Relaxed structures from a DFT study of N on O's site in amorphous InGaZnO4 of low density (5.53 g/cm³)

They can include metastable forms and reference structures, such as a clean host or a free molecule. Learned potentials proposed many of the starting structures, and made any amorphous part.

A periodic cell (Ga24In24NO95Zn24, charge +1), relaxed in r2SCAN:
168
Lattice="13.2654 0 0 0 13.2654 0 0 0 13.2654" pbc="T T T"
In 7.589 1.808 0.035
O 11.349 3.058 0.214
O 2.931 5.654 0.178
Ga 2.843 1.777 0.307
Zn 10.405 9.575 0.593
Zn 13.095 2.227 0.747
O 5.574 4.237 0.923
O 6.754 8.731 0.852
O 8.73 10.803 0.921
O 6.306 0.457 1.015
O 3.642 8.631 1.009
O 4.174 11.991 1.212
O 1.929 0.466 1.314
O 8 5.808 1.306
Zn 10.006 6.014 1.294
In 5.106 10.028 1.327
In 10.084 12.451 1.299
Ga 2.327 11.909 1.435
O 3.191 2.916 1.701
Zn 3.813 4.743 1.69
O 9.471 7.913 1.741
O 12.176 12.594 1.717
O 8.153 2.815 1.821
Zn 10.217 3.092 1.858
Ga 7.119 4.341 1.903
Ga 7.632 7.518 1.882
O 11.325 9.895 2.257
Ga 5.407 13.06 2.465
O 10.241 1.298 2.565
O 0.127 2.206 2.68
O 10.65 4.788 2.653
Zn 3.411 7.821 2.692
Zn 8.03 10.781 2.738
Zn 12.765 10.982 2.943
O 1.494 11.154 2.869
O 6.125 11.237 2.908
In 2.261 1.676 3.073
O 4.158 6.053 3.101
Ga 10.29 8.72 3.187
O 9.16 12.297 3.255
In 12.073 0.73 3.376
O 3.925 0.417 3.51
O 3.873 9.853 3.524
O 6.875 7.524 3.578
In 8.475 1.019 3.741
O 6.73 4.629 3.732
O 6.458 0.572 3.956
O 11.304 7.402 3.978
O 8.919 9.608 4.029
Ga 5.7 6.192 4.096
O 2.121 7.973 4.081
Ga 10.991 5.584 4.237
Ga 2.009 9.876 4.201
O 0.075 9.79 4.54
Ga 5.209 10.649 4.464
O 12.145 12.283 4.507
Zn 13.244 3.227 4.551
O 1.86 2.789 4.707
Zn 10.167 11.683 4.85
O 8.963 2.746 4.963
Ga 8.072 4.358 4.983
Ga 4.948 0.515 5.063
O 11.913 1.924 5.15
O 9.33 5.744 5.096
Zn 7.705 8.611 5.097
O 12.473 4.925 5.179
In 12.254 8.353 5.535
In 2.906 6.885 5.622
O 6.055 9.568 5.621
O 4.803 12.031 5.675
O 9.378 0.17 5.754
O 5.037 6.565 5.779
O 10.981 10.304 5.943
Ga 10.326 1.817 5.981
O 2.028 10.543 6.029
In 13.066 11.273 6.092
O 4.517 1.837 6.224
In 2.948 3.264 6.383
O 2.068 5.146 6.405
O 0.556 7.318 6.414
O 7.27 4.616 6.59
Ga 0.242 5.531 6.618
Ga 9.274 6.572 6.819
O 10.892 7.514 6.995
N 7.91 7.955 7.011
O 3.275 8.233 7.201
In 5.653 8.237 7.168
In 3.733 10.955 7.169
Zn 8.234 0.13 7.299
O 1.44 2.403 7.511
Zn 1.316 8.816 7.489
O 7.167 1.773 7.603
O 12.893 9.776 7.703
O 10.062 2.13 7.762
Ga 5.425 2.29 7.812
O 9.775 5.095 7.788
O 8.44 9.139 7.828
In 10.525 9.408 7.768
In 8.44 3.447 7.949
O 4.476 3.953 7.896
Zn 6.033 5.279 7.897
O 13.035 12.417 7.913
O 13.013 4.899 8.301
O 2.807 12.422 8.262
In 1.182 0.556 8.391
O 4.919 9.862 8.517
O 7.517 12.31 8.642
O 5.358 6.865 8.795
Ga 0.666 3.41 8.899
Ga 12.71 11.005 9.12
O 4.877 1.417 9.283
O 7.167 4.292 9.327
In 11.061 5.412 9.329
In 3.397 7.753 9.291
Zn 7.735 10.512 9.264
O 10.894 10.655 9.345
Zn 11.039 2.042 9.445
O 1.433 8.447 9.39
O 13.009 1.898 9.515
Zn 6.325 0.194 9.647
Zn 3.701 4.609 9.574
O 2.116 3.405 10.03
Ga 3.156 12.394 10.073
O 11.65 7.24 10.233
O 2.068 0.563 10.374
O 2.659 6.105 10.394
O 10.955 3.72 10.508
O 9.209 6.106 10.542
Zn 6.2 7.41 10.546
O 4.947 12.297 10.534
O 10.13 0.813 10.622
Zn 3.694 2.036 10.642
In 0.468 7.081 10.627
O 6.972 9.207 10.568
In 5.035 10.179 10.7
O 2.935 10.693 10.757
O 0.05 11.076 10.84
Ga 7.886 4.908 10.897
O 4.393 8.217 11.126
O 8.588 11.298 11.102
Zn 10.435 10.543 11.163
Zn 0.652 1.577 11.254
O 4.25 3.882 11.389
Ga 8.795 13.094 11.361
O 7.073 0.545 11.529
O 0.161 5.227 11.51
O 6.486 5.925 11.648
Ga 10.295 7.184 11.582
Ga 1.444 10.125 11.628
In 2.075 4.522 11.92
O 7.403 3.543 12.144
O 1.293 8.371 12.137
O 9.737 8.856 12.116
Zn 10.828 1.633 12.245
Zn 11.733 4.518 12.201
O 4.004 1.138 12.367
Ga 5.7 4.406 12.372
O 12.657 0.87 12.521
In 7.742 9.855 12.536
In 3.151 7.508 12.642
In 5.359 12.842 12.609
O 5.792 10.776 12.665
O 1.401 2.673 12.761
O 11.055 11.254 12.831
O 10.911 6.129 12.92
In 12.876 12.156 12.958
O 9.297 0.529 13.121
O 1.426 11.214 13.201

A periodic cell (Ga24In24NO95Zn24, charge +1), relaxed in HSE06:
168
Lattice="13.2654 0 0 0 13.2654 0 0 0 13.2654" pbc="T T T"
In 7.588 1.807 0.03
O 11.361 3.036 0.229
O 2.953 5.652 0.163
Ga 2.851 1.765 0.308
Zn 10.399 9.575 0.589
Zn 13.113 2.215 0.74
O 5.574 4.24 0.919
O 6.768 8.775 0.879
O 8.738 10.818 0.916
O 6.296 0.472 0.998
O 3.691 8.603 1.023
O 4.181 11.991 1.204
O 1.949 0.464 1.326
O 7.975 5.833 1.301
Zn 9.984 6.025 1.306
In 5.104 10.041 1.342
In 10.078 12.448 1.298
Ga 2.333 11.909 1.398
O 3.192 2.908 1.698
Zn 3.814 4.74 1.691
O 9.46 7.92 1.749
O 12.149 12.596 1.703
O 8.159 2.853 1.767
Zn 10.209 3.093 1.86
Ga 7.114 4.357 1.897
Ga 7.621 7.535 1.893
O 11.327 9.879 2.256
Ga 5.428 13.075 2.459
O 10.229 1.307 2.599
O 0.137 2.169 2.679
O 10.63 4.798 2.659
Zn 3.434 7.808 2.71
Zn 8.051 10.787 2.745
O 1.489 11.112 2.792
Zn 12.771 10.963 2.938
O 6.146 11.269 2.907
In 2.283 1.671 3.07
O 4.163 6.037 3.112
Ga 10.288 8.718 3.187
O 9.194 12.294 3.267
In 12.067 0.72 3.37
O 3.957 0.431 3.505
O 3.91 9.893 3.471
O 6.861 7.512 3.583
O 6.74 4.644 3.732
In 8.501 0.997 3.79
O 6.483 0.605 3.945
O 11.309 7.41 3.986
O 8.911 9.588 4.027
Ga 5.687 6.192 4.119
O 2.183 8.013 4.121
Ga 10.998 5.594 4.232
Ga 2.048 9.915 4.162
Zn 13.247 3.201 4.519
O 0.113 9.78 4.543
Ga 5.217 10.681 4.454
O 12.207 12.287 4.502
O 1.868 2.765 4.702
Zn 10.232 11.723 4.861
O 8.962 2.757 4.975
Ga 8.082 4.376 4.977
Ga 4.974 0.532 5.055
O 11.909 1.91 5.142
O 12.472 4.897 5.15
O 9.35 5.748 5.112
Zn 7.671 8.619 5.088
In 12.256 8.381 5.525
O 6.006 9.555 5.606
In 2.886 6.909 5.671
O 4.868 12.056 5.68
O 9.391 0.19 5.77
O 5.009 6.61 5.793
O 11.023 10.322 5.927
O 2.104 10.762 5.871
Ga 10.335 1.844 5.988
In 13.181 11.277 6.066
O 4.526 1.853 6.21
In 2.944 3.258 6.368
O 2.062 5.137 6.377
O 0.497 7.269 6.408
O 7.278 4.666 6.577
Ga 0.227 5.48 6.594
Ga 9.273 6.606 6.82
O 10.871 7.574 6.978
N 7.905 7.99 7.022
In 3.725 10.98 7.133
In 5.661 8.266 7.188
Zn 8.219 0.165 7.308
O 3.144 8.24 7.272
O 1.468 2.385 7.513
O 7.169 1.815 7.568
Zn 1.181 8.614 7.653
In 10.492 9.46 7.715
O 12.946 9.796 7.67
O 10.063 2.186 7.759
Ga 5.425 2.294 7.804
O 9.762 5.144 7.814
O 8.425 9.158 7.809
In 8.435 3.488 7.921
O 4.467 3.948 7.891
Zn 6.012 5.286 7.892
O 13.059 12.412 7.887
O 12.995 4.851 8.272
O 2.807 12.412 8.259
In 1.194 0.545 8.38
O 4.909 9.887 8.476
O 7.522 12.326 8.648
O 5.338 6.892 8.781
Ga 0.658 3.38 8.883
Ga 12.715 11.008 9.09
O 4.89 1.417 9.272
O 7.159 4.295 9.305
In 11.061 5.393 9.341
In 3.365 7.715 9.322
Zn 7.725 10.525 9.268
O 10.91 10.629 9.321
Zn 11.04 2.036 9.447
O 13.013 1.865 9.49
O 1.392 8.399 9.531
Zn 3.676 4.566 9.577
Zn 6.314 0.183 9.663
O 2.082 3.389 10.041
Ga 3.15 12.373 10.064
O 11.645 7.188 10.278
O 2.076 0.549 10.355
O 2.667 6.066 10.396
O 11.025 3.716 10.514
Zn 6.17 7.414 10.549
O 4.934 12.281 10.54
O 10.117 0.82 10.629
Zn 3.698 2.002 10.645
O 9.199 6.061 10.572
O 6.944 9.221 10.572
In 5.014 10.17 10.691
O 2.924 10.675 10.739
In 0.429 7.072 10.773
O 0.041 11.052 10.813
Ga 7.848 4.894 10.888
O 4.362 8.217 11.127
Zn 10.438 10.513 11.147
O 8.599 11.293 11.104
Zn 0.664 1.568 11.239
O 4.233 3.843 11.396
Ga 8.799 13.088 11.369
O 7.077 0.524 11.54
O 0.186 5.235 11.625
O 6.447 5.906 11.626
Ga 10.264 7.16 11.597
Ga 1.432 10.114 11.608
In 2.093 4.505 11.929
O 7.368 3.52 12.118
O 9.715 8.841 12.111
Zn 11.73 4.516 12.237
O 1.294 8.387 12.219
Zn 10.844 1.609 12.258
O 3.997 1.105 12.371
Ga 5.678 4.389 12.371
O 12.673 0.85 12.507
In 7.733 9.872 12.54
In 5.36 12.829 12.612
In 3.152 7.515 12.671
O 5.781 10.77 12.659
O 1.416 2.656 12.758
O 11.062 11.236 12.814
O 10.898 6.128 12.938
In 12.862 12.145 12.955
O 9.295 0.525 13.128
O 1.424 11.246 13.156

A periodic cell (Ga24In24NO95Zn24, net moment 1 μB), relaxed in r2SCAN:
168
Lattice="13.2654 0 0 0 13.2654 0 0 0 13.2654" pbc="T T T"
In 7.645 1.771 0.079
O 2.929 5.645 0.089
O 11.393 3.02 0.208
Ga 2.831 1.719 0.277
Zn 13.146 2.212 0.727
Zn 10.4 9.514 0.657
O 6.731 8.69 0.825
O 5.563 4.199 0.876
O 3.654 8.628 1.043
O 8.73 10.747 1.004
O 6.304 0.456 1.081
O 4.179 11.978 1.235
O 1.939 0.412 1.301
O 8.013 5.738 1.275
Zn 10.007 5.97 1.253
In 10.052 12.412 1.29
In 5.118 10.018 1.401
Ga 2.325 11.841 1.358
Zn 3.762 4.672 1.577
O 3.197 2.843 1.672
O 12.144 12.539 1.737
O 8.185 2.788 1.848
Ga 7.587 7.441 1.82
O 9.442 7.836 1.758
Zn 10.245 3.054 1.858
Ga 7.109 4.279 1.852
O 11.221 9.848 2.369
Ga 5.416 13.03 2.525
O 10.234 1.262 2.582
O 10.77 4.767 2.565
O 0.167 2.156 2.663
Zn 3.395 7.789 2.709
O 1.429 11.039 2.726
Zn 8.052 10.732 2.839
O 4.023 5.966 2.969
Zn 12.708 10.912 2.975
O 6.145 11.215 2.978
In 2.307 1.613 3.076
Ga 10.19 8.638 3.26
O 9.183 12.254 3.314
In 12.084 0.706 3.353
O 6.611 7.377 3.399
O 3.9 9.879 3.495
O 3.928 0.346 3.584
O 6.688 4.52 3.682
In 8.472 0.965 3.791
O 6.455 0.55 4.009
Ga 5.529 5.989 3.989
O 8.704 9.368 4.044
O 11.267 7.399 4.098
O 2.147 8.011 4.127
Ga 2.002 9.911 4.132
Ga 11.054 5.553 4.163
Zn 0.025 3.197 4.495
Ga 5.216 10.608 4.538
O 12.197 12.294 4.53
O 0.057 9.765 4.576
O 1.91 2.815 4.659
O 8.976 2.711 4.938
Ga 8.048 4.296 4.928
Zn 7.4 8.284 4.936
Zn 10.234 11.816 4.928
O 9.385 5.602 4.989
Ga 4.958 0.453 5.148
O 11.938 1.927 5.131
O 12.502 4.87 5.119
O 4.852 6.222 5.676
In 2.893 6.986 5.72
In 12.12 8.476 5.674
O 5.872 9.365 5.678
O 2.085 10.94 5.728
O 9.424 0.191 5.834
O 4.892 11.971 5.787
O 10.876 10.333 5.937
Ga 10.357 1.853 5.967
In 13.236 11.326 6.062
O 4.523 1.865 6.209
In 2.967 3.321 6.345
O 2.041 5.197 6.416
O 7.255 4.599 6.538
O 0.335 7.278 6.516
Ga 0.208 5.473 6.583
Ga 9.297 6.442 6.694
N 7.701 7.411 6.652
O 10.634 7.688 7.075
In 3.604 10.785 7.119
O 2.964 8.463 7.22
Zn 5.819 5.636 7.327
O 7.172 1.848 7.53
O 1.477 2.382 7.472
Zn 8.533 0.412 7.591
O 12.917 9.831 7.605
O 9.886 5.03 7.698
In 6.359 8.787 7.659
In 10.053 9.595 7.669
O 10 2.07 7.775
Ga 5.463 2.417 7.756
O 4.516 4.068 7.803
Zn 1.05 8.568 7.769
O 8.07 9.979 7.947
O 12.991 12.451 7.889
In 8.414 3.525 7.969
O 12.994 4.833 8.266
O 2.764 12.307 8.256
In 1.209 0.527 8.358
O 4.814 9.893 8.624
O 5.447 7.059 8.684
Ga 0.707 3.389 8.864
Ga 12.614 10.995 9.042
O 4.841 1.521 9.203
In 3.485 7.895 9.23
O 7.948 12.854 9.222
In 11.086 5.448 9.298
O 10.815 10.609 9.319
O 7.225 4.198 9.433
O 13.042 1.896 9.503
Zn 11.066 2.095 9.451
Zn 3.782 4.671 9.502
O 1.46 8.594 9.629
Zn 7.949 10.869 9.581
Zn 6.283 0.442 9.748
O 2.185 3.429 9.954
Ga 3.204 12.378 10.042
O 2.687 6.16 10.223
O 2.11 0.561 10.327
O 11.73 7.221 10.256
O 10.959 3.765 10.479
O 9.246 6.144 10.496
O 5.004 12.34 10.521
O 10.236 0.833 10.631
Zn 3.672 2.06 10.608
Zn 6.201 7.394 10.57
O 6.977 9.238 10.619
In 0.527 7.057 10.722
In 5.064 10.207 10.801
O 2.983 10.724 10.821
O 13.255 11.023 10.764
Ga 7.972 4.893 10.918
O 4.412 8.218 11.146
Ga 8.745 13.191 11.132
Zn 0.654 1.503 11.233
Zn 10.516 10.514 11.196
O 4.304 3.912 11.324
O 8.678 11.34 11.309
O 0.206 5.173 11.498
Ga 1.416 10.054 11.474
O 7.051 0.623 11.621
Ga 10.341 7.181 11.568
O 6.557 5.926 11.66
In 2.137 4.497 11.833
O 9.764 8.831 12.14
O 7.491 3.561 12.225
Zn 11.756 4.477 12.178
O 1.281 8.364 12.238
O 4.014 1.14 12.329
Zn 10.864 1.543 12.308
Ga 5.762 4.383 12.329
O 12.71 0.808 12.545
In 7.76 9.834 12.597
O 1.428 2.647 12.703
In 3.169 7.541 12.667
O 5.823 10.806 12.73
In 5.369 12.861 12.658
O 10.935 6.093 12.892
O 11.108 11.144 12.895
In 12.896 12.092 13
O 9.326 0.498 13.096
O 1.454 11.19 13.094

A periodic cell (Ga24In24NO95Zn24, net moment 1 μB), relaxed in HSE06:
168
Lattice="13.2654 0 0 0 13.2654 0 0 0 13.2654" pbc="T T T"
In 7.638 1.768 0.079
O 2.938 5.656 0.069
O 11.401 3.022 0.22
Ga 2.826 1.72 0.278
Zn 10.405 9.52 0.646
Zn 13.149 2.22 0.73
O 6.744 8.727 0.838
O 5.562 4.218 0.874
O 3.675 8.616 1.034
O 8.739 10.76 0.994
O 6.283 0.468 1.071
O 4.173 11.969 1.239
O 1.95 0.416 1.316
O 8.004 5.763 1.254
Zn 10.005 5.985 1.257
In 10.041 12.417 1.293
In 5.112 10.024 1.395
Ga 2.322 11.847 1.37
Zn 3.76 4.683 1.569
O 3.185 2.85 1.665
O 12.115 12.547 1.744
O 8.191 2.819 1.802
Ga 7.115 4.299 1.833
Ga 7.589 7.458 1.816
O 9.441 7.845 1.761
Zn 10.237 3.058 1.863
O 11.248 9.827 2.353
Ga 5.423 13.034 2.521
O 10.22 1.274 2.623
O 10.759 4.78 2.571
O 0.164 2.128 2.671
Zn 3.392 7.781 2.702
O 1.434 11.028 2.729
Zn 8.055 10.738 2.831
O 4.034 5.966 2.97
Zn 12.712 10.904 2.986
O 6.141 11.22 2.97
In 2.316 1.624 3.071
Ga 10.204 8.641 3.25
O 9.194 12.253 3.317
In 12.068 0.702 3.365
O 6.623 7.375 3.393
O 3.902 9.879 3.49
O 3.945 0.37 3.571
O 6.714 4.535 3.67
In 8.486 0.938 3.842
O 6.468 0.547 4.007
Ga 5.542 5.991 3.979
O 8.726 9.38 4.03
O 11.265 7.409 4.112
O 2.164 8.008 4.137
Ga 2.009 9.903 4.136
Ga 11.067 5.563 4.162
Zn 0.022 3.182 4.487
Ga 5.21 10.616 4.528
O 12.214 12.293 4.535
O 0.064 9.76 4.591
O 1.91 2.789 4.664
Ga 8.059 4.302 4.926
Zn 7.404 8.316 4.918
Zn 10.25 11.815 4.939
O 8.966 2.707 4.952
O 9.411 5.587 5.009
Ga 4.964 0.462 5.137
O 11.932 1.917 5.139
O 12.512 4.864 5.104
O 4.858 6.227 5.66
In 2.906 6.973 5.715
In 12.115 8.483 5.687
O 5.886 9.393 5.671
O 2.1 10.919 5.736
O 9.426 0.196 5.84
O 4.88 11.98 5.77
Ga 10.354 1.861 5.974
O 10.878 10.331 5.955
In 13.255 11.319 6.06
O 4.52 1.864 6.203
In 2.957 3.307 6.341
O 2.044 5.186 6.384
O 7.273 4.631 6.532
O 0.309 7.263 6.511
Ga 0.212 5.464 6.57
N 7.718 7.439 6.645
Ga 9.303 6.447 6.696
O 10.621 7.708 7.072
In 3.614 10.806 7.121
O 2.977 8.421 7.225
Zn 5.798 5.627 7.316
O 7.164 1.87 7.508
O 1.495 2.362 7.48
Zn 8.518 0.439 7.599
In 6.348 8.793 7.64
O 12.951 9.831 7.59
O 9.873 5.051 7.729
In 10.034 9.599 7.666
O 9.989 2.088 7.775
Ga 5.454 2.409 7.754
O 4.505 4.056 7.797
Zn 1.06 8.54 7.754
O 13.015 12.434 7.881
In 8.406 3.541 7.952
O 8.063 9.962 7.965
O 12.994 4.807 8.243
O 2.771 12.313 8.255
In 1.21 0.517 8.36
O 4.818 9.911 8.606
O 5.454 7.078 8.671
Ga 0.702 3.37 8.853
Ga 12.625 10.975 9.027
O 4.844 1.524 9.206
In 3.476 7.862 9.227
O 7.938 12.861 9.226
In 11.091 5.433 9.309
O 10.831 10.585 9.305
O 7.235 4.167 9.434
O 13.044 1.875 9.486
Zn 11.066 2.092 9.455
Zn 3.774 4.64 9.509
O 1.459 8.537 9.612
Zn 7.925 10.877 9.583
Zn 6.272 0.439 9.77
O 2.161 3.421 9.964
Ga 3.2 12.373 10.041
O 2.708 6.138 10.222
O 2.103 0.549 10.319
O 11.725 7.194 10.265
O 11.031 3.764 10.484
O 9.25 6.105 10.526
O 4.993 12.33 10.528
O 10.21 0.858 10.645
Zn 3.662 2.044 10.613
Zn 6.186 7.405 10.567
O 6.955 9.255 10.642
In 0.516 7.072 10.741
O 13.255 11.004 10.749
In 5.045 10.203 10.798
O 2.971 10.727 10.826
Ga 7.948 4.882 10.917
O 4.39 8.223 11.134
Ga 8.739 13.19 11.132
Zn 0.654 1.502 11.228
Zn 10.517 10.504 11.188
O 4.287 3.886 11.337
O 8.685 11.343 11.303
O 0.23 5.215 11.547
Ga 1.409 10.081 11.504
O 7.05 0.607 11.638
O 6.527 5.911 11.633
Ga 10.332 7.172 11.572
In 2.138 4.501 11.83
O 9.757 8.827 12.131
O 7.462 3.547 12.217
Zn 11.771 4.496 12.2
O 1.291 8.382 12.233
O 3.994 1.112 12.334
Zn 10.864 1.539 12.324
Ga 5.745 4.377 12.327
O 12.713 0.803 12.545
In 7.755 9.858 12.597
O 1.431 2.648 12.7
In 3.164 7.55 12.662
O 5.809 10.812 12.726
In 5.361 12.857 12.661
O 10.943 6.111 12.903
O 11.113 11.148 12.886
In 12.877 12.105 13.027
O 9.321 0.503 13.114
O 1.43 11.211 13.109

A periodic cell (Ga24In24NO95Zn24, charge -1), relaxed in r2SCAN:
168
Lattice="13.2654 0 0 0 13.2654 0 0 0 13.2654" pbc="T T T"
In 7.659 1.775 0.064
O 2.913 5.65 0.071
Ga 2.832 1.705 0.249
O 11.403 3.021 0.212
Zn 13.163 2.212 0.717
Zn 10.386 9.498 0.696
O 6.713 8.698 0.825
O 5.568 4.169 0.876
O 6.298 0.463 1.044
O 3.638 8.644 1.032
O 8.725 10.739 1.028
O 4.172 11.994 1.223
O 1.935 0.415 1.292
O 7.988 5.734 1.295
Zn 9.98 5.97 1.278
In 10.054 12.399 1.289
In 5.103 10.036 1.384
Ga 2.32 11.841 1.355
Zn 3.756 4.661 1.534
O 3.193 2.837 1.639
O 12.15 12.511 1.744
Ga 7.545 7.438 1.836
O 9.405 7.833 1.777
O 8.188 2.763 1.862
Zn 10.255 3.051 1.865
Ga 7.108 4.259 1.87
O 11.178 9.823 2.429
Ga 5.409 13.039 2.494
O 10.261 1.246 2.561
O 10.711 4.764 2.607
O 0.172 2.158 2.66
Zn 3.407 7.788 2.697
O 1.414 11.028 2.718
O 4.003 5.959 2.904
Zn 8.045 10.72 2.868
Zn 12.691 10.882 2.99
O 6.141 11.228 2.962
In 2.312 1.636 3.067
In 12.107 0.69 3.347
Ga 10.116 8.619 3.307
O 9.186 12.248 3.321
O 6.533 7.372 3.384
O 3.896 9.897 3.468
O 3.936 0.374 3.565
In 8.479 0.971 3.74
O 6.67 4.495 3.691
O 6.465 0.565 3.968
Ga 5.485 5.952 3.958
O 2.155 8.008 4.116
O 8.606 9.316 4.073
Ga 2.005 9.902 4.12
Ga 10.941 5.517 4.235
O 11.172 7.367 4.154
Zn 0.032 3.198 4.522
Ga 5.214 10.618 4.521
O 12.208 12.282 4.539
O 0.052 9.742 4.59
O 1.924 2.833 4.662
O 8.998 2.674 4.912
Zn 10.244 11.817 4.936
Ga 7.969 4.209 5.003
Zn 7.303 8.206 5.003
Ga 4.977 0.49 5.127
O 11.951 1.905 5.124
O 12.434 4.846 5.141
O 9.275 5.548 5.07
O 4.748 6.098 5.62
In 2.863 6.973 5.724
In 12.067 8.475 5.689
O 5.775 9.379 5.714
O 2.107 10.929 5.713
O 4.901 12.005 5.753
O 9.449 0.165 5.859
O 10.836 10.307 5.928
Ga 10.366 1.834 5.961
In 0.005 11.316 6.061
O 4.601 1.937 6.157
In 3.002 3.368 6.349
O 1.974 5.199 6.402
O 0.272 7.281 6.54
O 7.038 4.162 6.569
Ga 0.152 5.474 6.586
Ga 9.152 6.509 6.75
N 7.44 7.188 6.672
O 10.566 7.688 7.105
In 3.657 10.766 7.086
Zn 5.997 5.781 7.174
O 2.934 8.457 7.213
O 1.485 2.397 7.447
Zn 8.595 0.347 7.612
O 12.904 9.843 7.602
Ga 5.538 2.549 7.697
O 9.785 5.063 7.723
In 6.406 8.747 7.679
In 10.013 9.605 7.68
O 7.184 1.715 7.794
O 10.041 2.072 7.771
O 4.49 4.131 7.784
Zn 1.034 8.575 7.768
O 13.008 12.457 7.879
In 8.425 3.468 8.037
O 8.051 10.035 7.954
O 2.79 12.305 8.21
In 1.237 0.537 8.326
O 12.957 4.823 8.27
O 4.826 9.873 8.618
O 5.381 7.03 8.748
Ga 0.719 3.398 8.846
Ga 12.609 11.01 9.038
O 4.833 1.598 9.127
In 3.483 7.922 9.229
In 11.048 5.474 9.278
O 10.816 10.61 9.33
O 8.008 12.82 9.255
O 13.058 1.905 9.496
Zn 11.089 2.112 9.463
O 7.248 4.187 9.486
Zn 3.83 4.747 9.483
Zn 6.341 0.562 9.637
O 1.455 8.634 9.632
Zn 7.939 10.856 9.622
O 2.199 3.467 9.928
Ga 3.255 12.414 9.988
O 2.129 0.574 10.286
O 2.662 6.195 10.253
O 11.734 7.223 10.269
O 10.942 3.789 10.472
O 9.25 6.175 10.516
O 5.058 12.374 10.453
O 10.254 0.844 10.638
Zn 3.702 2.106 10.553
Zn 6.164 7.387 10.573
O 6.981 9.236 10.637
In 0.533 7.069 10.722
In 5.075 10.231 10.781
O 3.001 10.777 10.808
O 13.258 11.046 10.758
Ga 7.989 4.919 10.947
Ga 8.75 13.19 11.104
Zn 0.67 1.485 11.217
O 4.398 8.258 11.164
Zn 10.517 10.506 11.212
O 4.322 3.951 11.31
O 8.69 11.34 11.348
Ga 1.436 10.072 11.437
O 0.201 5.189 11.518
O 7.069 0.67 11.579
Ga 10.357 7.185 11.593
O 6.572 5.95 11.697
In 2.138 4.504 11.805
Zn 11.752 4.483 12.172
O 1.273 8.393 12.23
O 9.772 8.83 12.167
O 4.011 1.154 12.284
Zn 10.872 1.534 12.322
O 7.52 3.589 12.261
Ga 5.777 4.394 12.333
O 12.723 0.799 12.541
In 7.756 9.835 12.611
In 5.393 12.893 12.589
O 1.43 2.644 12.68
In 3.153 7.55 12.659
O 5.825 10.836 12.716
O 10.922 6.085 12.921
O 11.119 11.117 12.918
In 12.901 12.08 12.997
O 9.333 0.491 13.099
O 1.465 11.193 13.084
